Relaxed crystal structures

Zr21Nb7C28O (P1), no spin, relaxed in r2SCAN:
{"group": "P1", "cell": {"a": 8.704, "b": 8.788, "c": 10.877, "alpha": 93.1, "beta": 80.61, "gamma": 119.94}, "sites": [["Zr", "1a", 0, 0, 0], ["Zr", "1a", 0.146, 0.4282, -0.0011], ["Zr", "1a", 0.288, 0.8574, 0.0006], ["Zr", "1a", 0.4271, 0.2799, -0.0039], ["Zr", "1a", 0.5732, 0.7197, -0.003], ["Zr", "1a", 0.7163, 0.1448, 0.001], ["Zr", "1a", 0.8643, 0.5736, -0.0028], ["C", "1a", 0.1666, 0.2352, 0.1285], ["C", "1a", 0.3092, 0.6617, 0.126], ["C", "1a", 0.4473, 0.0916, 0.1278], ["O", "1a", 0.5948, 0.5221, 0.1304], ["C", "1a", 0.7374, 0.9461, 0.1299], ["C", "1a", 0.8752, 0.3738, 0.1284], ["C", "1a", 0.0184, 0.8037, 0.1283], ["Zr", "1a", 0.1862, 0.0364, 0.2513], ["Zr", "1a", 0.3245, 0.4687, 0.2522], ["Zr", "1a", 0.4676, 0.893, 0.2559], ["Zr", "1a", 0.6083, 0.3159, 0.2584], ["Zr", "1a", 0.7556, 0.7558, 0.2564], ["Zr", "1a", 0.8959, 0.1826, 0.254], ["Zr", "1a", 0.0392, 0.6042, 0.2504], ["C", "1a", 0.9179, 0.9792, 0.3957], ["C", "1a", 0.0647, 0.4164, 0.3775], ["C", "1a", 0.197, 0.8348, 0.3816], ["C", "1a", 0.3417, 0.2731, 0.3812], ["C", "1a", 0.4886, 0.7004, 0.3816], ["C", "1a", 0.6259, 0.125, 0.3826], ["C", "1a", 0.7688, 0.5491, 0.3795], ["Nb", "1a", 0.106, 0.2585, 0.4951], ["Nb", "1a", 0.2261, 0.6502, 0.5001], ["Nb", "1a", 0.3639, 0.073, 0.5006], ["Nb", "1a", 0.5123, 0.512, 0.5005], ["Nb", "1a", 0.6431, 0.9312, 0.506], ["Nb", "1a", 0.7821, 0.3456, 0.5039], ["Nb", "1a", 0.935, 0.7484, 0.494], ["C", "1a", 0.9308, 0.9858, 0.5274], ["C", "1a", 0.0773, 0.0159, 0.6005], ["C", "1a", 0.2425, 0.4558, 0.6188], ["C", "1a", 0.3779, 0.877, 0.6172], ["C", "1a", 0.5199, 0.3009, 0.6168], ["C", "1a", 0.6513, 0.7145, 0.6218], ["C", "1a", 0.8025, 0.1762, 0.6238], ["C", "1a", 0.9523, 0.5856, 0.6185], ["Zr", "1a", 0.8184, 0.9653, 0.7445], ["Zr", "1a", 0.9661, 0.3942, 0.7478], ["Zr", "1a", 0.1084, 0.8202, 0.7467], ["Zr", "1a", 0.2517, 0.2526, 0.7464], ["Zr", "1a", 0.3951, 0.6803, 0.7468], ["Zr", "1a", 0.5353, 0.1064, 0.7473], ["Zr", "1a", 0.6794, 0.5347, 0.7477], ["C", "1a", 0.8407, 0.7681, 0.8739], ["C", "1a", 0.9848, 0.1956, 0.8721], ["C", "1a", 0.1239, 0.6271, 0.8744], ["C", "1a", 0.2695, 0.0566, 0.8725], ["C", "1a", 0.4123, 0.4811, 0.8739], ["C", "1a", 0.5562, 0.9102, 0.8757], ["C", "1a", 0.6975, 0.3406, 0.8767]]}

Zr21Nb7C28N (P1), no spin, relaxed in r2SCAN:
{"group": "P1", "cell": {"a": 8.706, "b": 8.784, "c": 10.88, "alpha": 93.1, "beta": 80.64, "gamma": 119.94}, "sites": [["Zr", "1a", 0, 0, 0], ["Zr", "1a", 0.1441, 0.4277, -0.0011], ["Zr", "1a", 0.287, 0.8565, 0.0007], ["Zr", "1a", 0.4294, 0.2844, -0.0007], ["Zr", "1a", 0.5724, 0.7149, -0.0007], ["Zr", "1a", 0.7149, 0.1426, 0.001], ["Zr", "1a", 0.8581, 0.5711, -0.0003], ["C", "1a", 0.1642, 0.2328, 0.1285], ["C", "1a", 0.307, 0.6604, 0.126], ["C", "1a", 0.4461, 0.0896, 0.1279], ["N", "1a", 0.5937, 0.5208, 0.1291], ["C", "1a", 0.7363, 0.9457, 0.1299], ["C", "1a", 0.8752, 0.3727, 0.1285], ["C", "1a", 0.0184, 0.8038, 0.1286], ["Zr", "1a", 0.1842, 0.0349, 0.2511], ["Zr", "1a", 0.3281, 0.4687, 0.2492], ["Zr", "1a", 0.4671, 0.8932, 0.2561], ["Zr", "1a", 0.6075, 0.3191, 0.2551], ["Zr", "1a", 0.7509, 0.7486, 0.2523], ["Zr", "1a", 0.8946, 0.181, 0.2543], ["Zr", "1a", 0.0391, 0.6032, 0.2503], ["C", "1a", 0.9191, 0.9827, 0.3968], ["C", "1a", 0.0636, 0.416, 0.3784], ["C", "1a", 0.1959, 0.8337, 0.3817], ["C", "1a", 0.3402, 0.2718, 0.3814], ["C", "1a", 0.4882, 0.7004, 0.3822], ["C", "1a", 0.6243, 0.1238, 0.383], ["C", "1a", 0.7687, 0.5486, 0.38], ["Nb", "1a", 0.1065, 0.258, 0.4936], ["Nb", "1a", 0.2239, 0.6476, 0.4995], ["Nb", "1a", 0.3642, 0.0719, 0.5004], ["Nb", "1a", 0.5111, 0.5121, 0.5004], ["Nb", "1a", 0.6425, 0.9294, 0.5066], ["Nb", "1a", 0.7787, 0.3429, 0.5039], ["Nb", "1a", 0.9344, 0.747, 0.4941], ["C", "1a", 0.9298, 0.9851, 0.5282], ["C", "1a", 0.0756, 0.0147, 0.6011], ["C", "1a", 0.2411, 0.4545, 0.6186], ["C", "1a", 0.3769, 0.8769, 0.6172], ["C", "1a", 0.5188, 0.2994, 0.6169], ["C", "1a", 0.6497, 0.7135, 0.6219], ["C", "1a", 0.8012, 0.175, 0.6231], ["C", "1a", 0.9516, 0.5853, 0.6187], ["Zr", "1a", 0.8165, 0.9636, 0.7453], ["Zr", "1a", 0.965, 0.3936, 0.7481], ["Zr", "1a", 0.1068, 0.8188, 0.7482], ["Zr", "1a", 0.2511, 0.2517, 0.7469], ["Zr", "1a", 0.394, 0.6794, 0.7475], ["Zr", "1a", 0.5338, 0.1058, 0.7488], ["Zr", "1a", 0.6783, 0.5337, 0.7476], ["C", "1a", 0.84, 0.7676, 0.8731], ["C", "1a", 0.9836, 0.1946, 0.8723], ["C", "1a", 0.1241, 0.6263, 0.8738], ["C", "1a", 0.2673, 0.0544, 0.8716], ["C", "1a", 0.4107, 0.4797, 0.8732], ["C", "1a", 0.5552, 0.9106, 0.8753], ["C", "1a", 0.6966, 0.339, 0.8761]]}

Zr3NbC4 (R-3m), relaxed in revTPSS:
{"group": "R-3m", "cell": {"a": 3.277, "c": 32.14}, "sites": [["Zr", "3a", 0, 0, 0], ["Zr", "6c", 0, 0, 0.2487], ["Nb", "3b", 0, 0, 0.5], ["C", "6c", 0, 0, 0.1277], ["C", "6c", 0, 0, 0.3759]]}
